Relaxed structures from a DFT study of an N vacancy near the interface of Si3N4 on the polar faces of GaN

They can include metastable forms and reference structures, such as a clean host or a free molecule. Learned potentials proposed many of the starting structures, and made any amorphous part.

A reaction's end (Ga75H22N145Si50, charge +2), relaxed in HSE06:
292
Lattice="11.4786 0 0 -0.4415 11.4701 0 -0.2932 -0.2245 23.9293" pbc="T T T"
H 7.283 10.284 0.023
N 10.15 1.229 0.45
N 0.015 6.633 0.553
N 9.17 4.406 0.685
N 6.987 1.971 0.812
N 3.834 2.718 0.833
N 0.749 3.565 0.845
N 6.121 4.987 0.76
N 2.159 8.861 0.843
N 10.532 9.639 0.801
N 4.295 11.099 0.757
N 1.679 0.435 0.863
N 3.047 5.78 0.888
N 8.3 7.362 0.94
N 5.26 8.084 0.904
N 7.415 10.402 1.014
Ga 8.73 2.501 1.258
Ga 9.227 10.973 1.333
Ga 6.526 0.272 1.438
Ga 0.396 1.68 1.369
Ga 5.686 3.177 1.411
Ga 10.939 4.876 1.424
Ga 4.744 6.269 1.421
Ga 1.774 7.035 1.375
Ga 10.126 7.846 1.368
Ga 0.836 10.186 1.402
Ga 3.37 0.906 1.454
Ga 2.575 4.086 1.469
Ga 7.837 5.566 1.462
Ga 3.912 9.348 1.489
Ga 6.993 8.617 1.573
N 0.353 1.747 3.347
N 8.798 2.511 3.277
N 10.965 4.839 3.346
N 10.105 7.852 3.33
N 9.221 10.943 3.312
N 6.535 0.2 3.398
N 3.477 0.953 3.406
N 5.655 3.267 3.372
N 2.569 4.005 3.414
N 7.875 5.555 3.386
N 4.815 6.322 3.393
N 1.69 7.095 3.363
N 3.91 9.372 3.413
N 0.814 10.127 3.377
N 7.004 8.617 3.478
Ga 1.684 0.457 3.983
Ga 10.091 1.244 3.996
Ga 7.013 2 3.952
Ga 3.904 2.739 4.026
Ga 0.802 3.515 3.999
Ga 9.211 4.273 3.985
Ga 6.103 5.035 4.022
Ga 3.024 5.811 3.98
Ga -0.052 6.607 4.023
Ga 8.351 7.338 4.025
Ga 2.124 8.867 4.023
Ga 10.531 9.652 3.986
Ga 7.455 10.434 4.009
Ga 5.227 8.09 4.058
Ga 4.347 11.163 4.052
N 7.017 1.995 5.934
N 9.225 4.282 5.944
N 1.695 0.463 5.965
N 10.098 1.231 5.966
N 3.913 2.749 5.982
N 0.814 3.518 5.962
N 6.125 5.039 5.97
N 3.027 5.812 5.955
N -0.06 6.59 5.979
N 8.351 7.349 5.977
N 5.232 8.102 5.998
N 2.137 8.88 5.98
N 10.534 9.652 5.956
N 7.46 10.422 5.967
N 4.353 11.166 6.003
Ga 6.568 0.22 6.594
Ga 3.455 0.972 6.61
Ga 0.388 1.736 6.616
Ga 8.77 2.501 6.586
Ga 5.685 3.249 6.587
Ga 2.586 4.028 6.59
Ga 10.988 4.796 6.591
Ga 7.893 5.555 6.565
Ga 4.793 6.304 6.592
Ga 1.72 7.091 6.594
Ga 10.112 7.883 6.606
Ga 7.008 8.634 6.569
Ga 3.902 9.38 6.606
Ga 0.819 10.159 6.613
Ga 9.22 10.921 6.606
N 7.901 5.566 8.517
N 7.006 8.638 8.525
N 6.565 0.209 8.567
N 3.461 0.973 8.574
N 0.402 1.731 8.599
N 8.777 2.512 8.551
N 5.689 3.245 8.551
N 2.593 4.022 8.557
N 11.012 4.805 8.56
N 4.806 6.292 8.55
N 1.727 7.095 8.554
N 10.123 7.91 8.587
N 3.903 9.367 8.555
N 0.831 10.156 8.604
N 9.225 10.92 8.583
Ga 9.233 4.307 9.136
Ga -0.034 6.604 9.144
Ga 8.331 7.36 9.096
Ga 5.241 8.089 9.121
Ga 10.1 1.24 9.191
Ga 7.015 1.991 9.192
Ga 3.918 2.754 9.194
Ga 0.85 3.514 9.22
Ga 6.146 5.023 9.153
Ga 3.031 5.802 9.181
Ga 2.151 8.868 9.217
Ga 7.452 10.409 9.182
Ga 4.337 11.154 9.161
Ga 1.727 0.454 9.27
Ga 10.56 9.702 9.255
N 8.345 7.384 11.037
N 10.083 1.25 11.139
N 9.261 4.358 11.081
N 6.181 4.997 11.124
N 3.023 5.801 11.136
N -0.045 6.66 11.125
N 5.255 8.05 11.066
N 4.303 11.106 11.106
N 7.03 1.979 11.177
N 3.928 2.76 11.159
N 0.849 3.524 11.223
N 2.167 8.839 11.191
N 7.443 10.401 11.165
N 1.745 0.431 11.267
N 10.564 9.747 11.383
Ga 10.08 7.92 11.58
Ga 6.495 0.173 11.716
Ga 8.812 2.582 11.717
Ga 11.026 4.873 11.677
Ga 7.919 5.614 11.702
Ga 4.818 6.258 11.686
Ga 6.99 8.601 11.683
Ga 3.959 9.301 11.723
Ga 3.522 0.973 11.841
Ga 0.373 1.708 11.836
Ga 5.693 3.228 11.768
Ga 1.724 7.065 11.817
Ga 2.622 4.038 11.863
Ga 9.124 11.028 11.872
Ga 0.964 10.119 12.009
H 3.832 1.148 13.45
H 0.229 1.487 13.377
N 6.095 -0.002 13.547
H 9.606 8.079 13.46
N 9.043 2.991 13.573
N 8.319 5.835 13.6
N 4.999 6.095 13.594
N 6.949 8.253 13.574
N 11.054 5.136 13.69
N 4.126 8.736 13.745
N 2.893 4.241 13.763
N 1.631 7.115 13.764
N 9.02 0.022 13.938
N 5.548 3.153 13.866
H 0.051 4.253 13.931
N 1.576 9.796 13.957
H 6.506 3.407 14.124
Si 9.313 4.598 14.123
Si 8.342 7.447 14.131
H 4.403 9.674 14.08
Si 5.481 7.599 14.198
Si 4.501 4.641 14.317
H 0.419 2.453 14.542
Si 2.502 8.411 14.48
H 9.31 11.003 14.494
Si 5.551 1.333 14.555
Si 6.951 11.221 14.621
Si 8.832 1.74 14.717
Si 0.627 6.234 14.753
N 7.234 1.418 15.246
N 0.549 3.217 15.209
Si 2.163 3.738 15.203
Si 0.9 10.549 15.267
N 1.519 0.748 15.518
N 10.68 10.584 15.693
N 3.369 2.678 15.809
N 9.27 4.325 15.778
N 8.542 7.909 15.799
N 4.651 0.438 15.906
N 5.738 7.635 15.907
N 6.599 10.19 15.912
N 10.062 1.772 15.956
N 4.572 4.856 16.041
N 1.742 5.296 16.143
N -0.34 6.734 16.081
Si 10.612 3.37 16.229
N 2.842 7.996 16.161
Si -0.112 0.748 16.299
Si 3.016 1.123 16.297
H 9.119 5.092 16.42
Si 7.07 8.614 16.419
Si 9.835 7.576 16.899
Si 4.416 7.92 16.907
N 1.314 9.975 16.898
Si 5.277 10.866 16.918
Si 4.43 3.38 16.978
H 6.329 2.147 17.058
Si 3.311 5.473 17.08
Si 0.388 5.654 17.292
Si -0.333 10.162 17.325
N 4.263 9.56 17.518
Si 2.534 9.124 17.629
N 5.59 2.402 17.718
N 11.07 4.122 17.675
H 6.83 6.038 17.805
N 2.542 1.366 17.916
N -0.138 0.277 18.016
N 10.331 8.875 17.951
N 3.253 4.06 18.073
N 9.418 6.406 18.073
N 3.986 6.688 18.071
N 7.108 8.774 18.128
N 6.83 0.144 18.159
H 2.035 0.615 18.359
N 0.609 6.687 18.643
H 8.711 2.096 18.72
Si 7.93 5.974 18.784
Si 2.589 2.747 18.923
Si 7.356 10.374 18.868
Si 5.86 1.294 19.135
N 9.628 2.165 19.148
Si 10.034 3.84 19.121
N 8.341 4.407 19.332
N 2.095 8.822 19.343
Si 10.364 0.652 19.444
Si 10.546 6.496 19.419
N 8.969 10.65 19.49
Si 10.096 9.281 19.648
Si 6.496 8.122 19.698
Si 4.252 6.261 19.803
N 4.942 -0.057 19.916
N 1.252 3.021 19.987
Si 1.602 7.25 19.993
N 3.792 2.327 20.054
N 5.397 4.891 20.117
N 10.899 4.958 20.105
N 7.489 6.849 20.22
N 4.882 7.914 20.219
N 6.37 2.477 20.35
N 2.562 5.848 20.305
N 9.872 7.763 20.326
N 6.614 9.755 20.29
Si 7.087 4.038 20.432
N 2.12 0.324 20.488
Si 1.104 4.647 20.648
N -0.035 9.877 20.586
Si 1.71 10.065 20.576
Si 4.87 3.37 20.745
Si 3.75 0.761 20.764
Si 4.761 9.746 20.779
Si 1.108 1.587 21.074
H -0.397 10.678 21.118
N 10.977 0.908 21.156
Si 8.662 7.359 21.477
H 0.138 8.219 21.513
N 0.673 7.353 21.566
N 3.125 9.883 21.652
Si 7.234 10.092 21.901
N 8.351 0.271 22.147
N 7.342 4.301 22.161
N 0.749 4.826 22.344
N 8.158 8.733 22.304
N 4.059 0.951 22.438
N 4.497 3.637 22.399
N 9.522 6.022 22.367
N 5.508 10.155 22.37
H 7.548 0.816 22.477
Si 9.787 1.244 22.521
N 1.66 2.301 22.543
N 10.104 3.022 22.522
H 5.47 6.108 22.541
Si -0.192 6.231 22.672
Si 8.949 4.387 22.841
Si 5.768 4.718 22.943
Si 4.037 10.839 22.936
Si 3.413 2.407 23.044
Si 0.358 3.343 23.057
H 10.177 9.401 23.712
H 5.012 7.911 23.816
H 1.918 8.637 23.753
H 7.956 7.293 23.86

A reaction's end (Ga75H22N145Si50, charge +2), relaxed in HSE06:
292
Lattice="11.4786 0 0 -0.4415 11.4701 0 -0.2932 -0.2245 23.9293" pbc="T T T"
H 7.253 10.291 0.026
N 10.158 1.23 0.448
N 0.026 6.63 0.541
N 9.181 4.405 0.686
N 6.993 1.964 0.824
N 3.839 2.713 0.84
N 0.76 3.566 0.837
N 6.129 4.98 0.766
N 2.163 8.857 0.846
N 10.537 9.635 0.799
N 4.303 11.086 0.776
N 1.684 0.432 0.867
N 3.053 5.776 0.893
N 8.304 7.356 0.936
N 5.263 8.077 0.91
N 7.417 10.399 1.014
Ga 8.738 2.499 1.256
Ga 9.229 10.97 1.324
Ga 0.402 1.681 1.364
Ga 5.689 3.172 1.413
Ga 10.949 4.874 1.418
Ga 4.75 6.261 1.423
Ga 1.778 7.03 1.372
Ga 10.132 7.84 1.358
Ga 0.839 10.182 1.401
Ga 6.53 0.267 1.451
Ga 3.375 0.9 1.456
Ga 2.58 4.081 1.47
Ga 7.844 5.561 1.462
Ga 3.914 9.337 1.5
Ga 6.998 8.612 1.57
N 0.352 1.742 3.346
N 8.797 2.505 3.28
N 10.964 4.832 3.344
N 10.103 7.844 3.325
N 9.217 10.936 3.308
N 6.531 0.191 3.409
N 3.473 0.946 3.411
N 5.651 3.26 3.378
N 2.566 3.999 3.417
N 7.873 5.547 3.388
N 4.813 6.315 3.398
N 1.687 7.089 3.363
N 3.905 9.362 3.423
N 0.811 10.121 3.378
N 7.001 8.61 3.477
Ga 1.679 0.45 3.984
Ga 10.089 1.234 3.994
Ga 7.01 1.993 3.951
Ga 3.898 2.732 4.027
Ga 0.799 3.508 3.999
Ga 9.21 4.266 3.985
Ga 6.101 5.027 4.022
Ga 3.019 5.805 3.979
Ga -0.055 6.599 4.02
Ga 8.349 7.332 4.021
Ga 2.118 8.86 4.028
Ga 10.527 9.645 3.98
Ga 7.455 10.426 4.01
Ga 5.226 8.082 4.06
Ga 4.341 11.155 4.057
N 7.005 1.983 5.934
N 9.214 4.273 5.95
N 1.683 0.453 5.97
N 10.091 1.218 5.967
N 3.897 2.739 5.984
N 0.804 3.509 5.966
N 6.113 5.029 5.974
N 3.015 5.805 5.957
N -0.07 6.58 5.978
N 8.341 7.341 5.974
N 5.223 8.094 6.003
N 2.123 8.871 5.988
N 10.524 9.643 5.95
N 7.453 10.411 5.972
N 4.339 11.156 6.007
Ga 6.556 0.206 6.59
Ga 3.441 0.962 6.615
Ga 0.377 1.728 6.618
Ga 8.759 2.485 6.576
Ga 5.669 3.236 6.58
Ga 2.575 4.021 6.593
Ga 10.98 4.788 6.591
Ga 7.881 5.55 6.562
Ga 4.778 6.297 6.589
Ga 1.707 7.081 6.599
Ga 10.102 7.876 6.598
Ga 6.999 8.623 6.572
Ga 3.89 9.369 6.608
Ga 0.802 10.15 6.621
Ga 9.214 10.907 6.611
N 8.756 2.487 8.543
N 5.662 3.227 8.544
N 7.879 5.562 8.523
N 4.782 6.285 8.55
N 6.993 8.624 8.534
N 6.543 0.19 8.563
N 3.439 0.961 8.582
N 0.386 1.725 8.606
N 2.577 4.018 8.565
N 10.995 4.795 8.566
N 1.705 7.083 8.563
N 10.106 7.903 8.569
N 3.886 9.352 8.559
N 0.802 10.144 8.616
N 9.216 10.9 8.592
Ga 9.209 4.282 9.099
Ga 6.113 5.006 9.127
Ga -0.066 6.607 9.149
Ga 8.334 7.361 9.098
Ga 5.226 8.077 9.125
Ga 10.087 1.222 9.189
Ga 6.988 1.971 9.175
Ga 3.892 2.743 9.204
Ga 0.839 3.507 9.228
Ga 3.013 5.796 9.193
Ga 2.128 8.861 9.215
Ga 7.438 10.4 9.18
Ga 4.315 11.139 9.163
Ga 1.703 0.441 9.28
Ga 10.537 9.667 9.291
N 10.064 1.236 11.141
N 9.211 4.321 11.05
N 6.142 4.968 11.102
N -0.09 6.649 11.114
N 8.342 7.375 11.052
N 5.239 8.035 11.076
N 4.273 11.087 11.109
N 6.99 1.953 11.156
N 3.889 2.752 11.172
N 0.834 3.526 11.245
N 3.013 5.804 11.159
N 2.136 8.833 11.188
N 7.427 10.393 11.16
N 1.712 0.422 11.278
N 10.534 9.711 11.424
Ga 10.972 4.847 11.612
Ga 7.883 5.597 11.565
Ga 6.467 0.15 11.71
Ga 8.765 2.543 11.682
Ga 4.811 6.243 11.703
Ga 6.976 8.597 11.675
Ga 3.927 9.279 11.724
Ga 5.658 3.197 11.762
Ga 1.682 7.057 11.786
Ga 10.053 7.886 11.797
Ga 3.491 0.957 11.851
Ga 0.351 1.707 11.852
Ga 2.611 4.049 11.918
Ga 9.111 11.01 11.879
Ga 0.934 10.109 12.022
H 0.191 1.532 13.396
N 6.086 -0.019 13.542
H 3.794 1.126 13.451
N 8.92 2.954 13.547
N 10.742 5.224 13.573
N 8.083 5.795 13.623
N 5.146 6.051 13.614
N 6.979 8.276 13.573
N 1.396 7.14 13.737
N 4.059 8.651 13.738
N 2.944 4.326 13.798
N 9.013 0.002 13.944
N 5.554 3.114 13.861
H 7.094 5.644 13.881
H -0.083 4.517 14.029
N 1.56 9.803 13.97
H 6.529 3.311 14.1
Si 9.164 4.531 14.094
Si 8.455 7.54 14.09
H 4.282 9.591 14.103
Si 5.492 7.611 14.206
Si -0.112 6.714 14.326
H 0.438 2.67 14.439
Si 4.549 4.622 14.368
Si 2.4 8.362 14.506
H 9.311 10.989 14.501
Si 5.546 1.307 14.558
Si 6.939 11.194 14.616
Si 8.817 1.708 14.718
N 0.522 3.453 15.094
N 7.229 1.383 15.256
Si 2.167 3.919 15.262
Si 0.903 10.604 15.264
N 1.503 0.815 15.5
N 10.678 10.628 15.679
N 3.346 2.743 15.829
N 9.198 4.338 15.75
N 8.535 7.948 15.785
N 4.633 0.454 15.896
N 10.1 1.839 15.89
N 5.723 7.645 15.906
N 6.578 10.183 15.913
N -0.4 6.794 16.004
N 4.698 4.824 16.088
Si 10.611 3.453 16.174
N 2.82 8.036 16.168
Si -0.114 0.792 16.283
Si 3.004 1.182 16.281
H 9.064 5.123 16.377
N 1.938 5.264 16.389
Si 7.053 8.617 16.425
Si 9.811 7.612 16.911
Si 4.396 7.924 16.91
N 1.307 10.031 16.893
Si 5.266 10.873 16.924
Si 4.514 3.331 16.983
H 6.398 2.048 17.059
Si 3.438 5.394 17.206
Si 0.497 5.729 17.183
Si -0.344 10.202 17.312
N 4.255 9.57 17.519
N 11.067 4.209 17.604
Si 2.522 9.162 17.612
N 5.665 2.342 17.707
H 6.812 6.043 17.825
N 2.575 1.365 17.919
N 10.32 8.916 17.94
N -0.146 0.317 17.996
N 9.392 6.434 18.059
N 4.067 6.695 18.095
N 7.113 8.768 18.134
N 6.838 0.121 18.165
N 3.477 4.001 18.19
H 2.068 0.611 18.355
N 0.597 6.751 18.574
H 8.694 2.15 18.796
Si 7.924 5.988 18.79
Si 2.671 2.726 18.947
Si 7.37 10.368 18.873
N 9.657 2.208 19.107
Si 10.058 3.884 19.061
Si 5.884 1.279 19.153
N 8.36 4.429 19.333
N 2.105 8.843 19.329
Si 10.369 0.685 19.428
Si 10.561 6.513 19.37
N 8.981 10.675 19.487
Si 10.105 9.3 19.649
Si 6.507 8.125 19.711
Si 4.28 6.274 19.826
N 4.974 -0.076 19.943
Si 1.6 7.265 19.943
N 1.304 3.03 19.972
N 3.838 2.279 20.098
N 10.936 4.98 20.061
N 5.424 4.898 20.166
N 7.498 6.855 20.233
N 2.561 5.86 20.257
N 9.885 7.77 20.303
N 4.898 7.925 20.252
N 6.642 9.752 20.302
N 6.407 2.481 20.352
Si 7.111 4.05 20.439
N 2.139 0.32 20.495
Si 1.129 4.656 20.62
N -0.026 9.889 20.585
Si 1.72 10.064 20.578
Si 3.774 0.723 20.8
Si 4.901 3.358 20.758
Si 4.782 9.739 20.797
N 10.992 0.93 21.138
Si 1.131 1.597 21.06
H -0.382 10.702 21.104
N 0.687 7.357 21.537
Si 8.688 7.364 21.469
H 0.146 8.219 21.493
N 3.141 9.887 21.66
Si 7.261 10.09 21.91
N 8.371 0.275 22.146
N 7.361 4.303 22.172
N 0.768 4.827 22.32
N 8.197 8.737 22.308
N 4.517 3.626 22.41
N 9.543 6.021 22.354
N 5.53 10.145 22.389
H 7.567 0.817 22.48
N 4.074 0.934 22.471
Si 9.805 1.252 22.514
N 1.676 2.3 22.539
N 10.12 3.028 22.523
H 5.483 6.111 22.561
Si -0.172 6.231 22.648
Si 8.967 4.391 22.841
Si 5.783 4.717 22.946
Si 3.428 2.4 23.05
Si 0.377 3.348 23.046
Si 4.055 10.825 22.957
H 10.179 9.396 23.71
H 5.01 7.904 23.822
H 1.926 8.636 23.756
H 7.959 7.286 23.857
